Relaxed crystal structures

CoZn3 (P63/mmc), no spin, relaxed in r2SCAN:
{"group": "P6_3/mmc", "cell": {"a": 5.23, "c": 4.19}, "sites": [["Zn", "6h", 0.829, 0.658, 0.25], ["Co", "2c", "1/3", "2/3", 0.25]]}

CoZn3 (I4/mmm), no spin, relaxed in r2SCAN:
{"group": "I4/mmm", "cell": {"a": 3.573, "c": 7.789}, "sites": [["Co", "2a", 0, 0, 0], ["Zn", "2b", 0, 0, 0.5], ["Zn", "4d", 0, 0.5, 0.25]]}
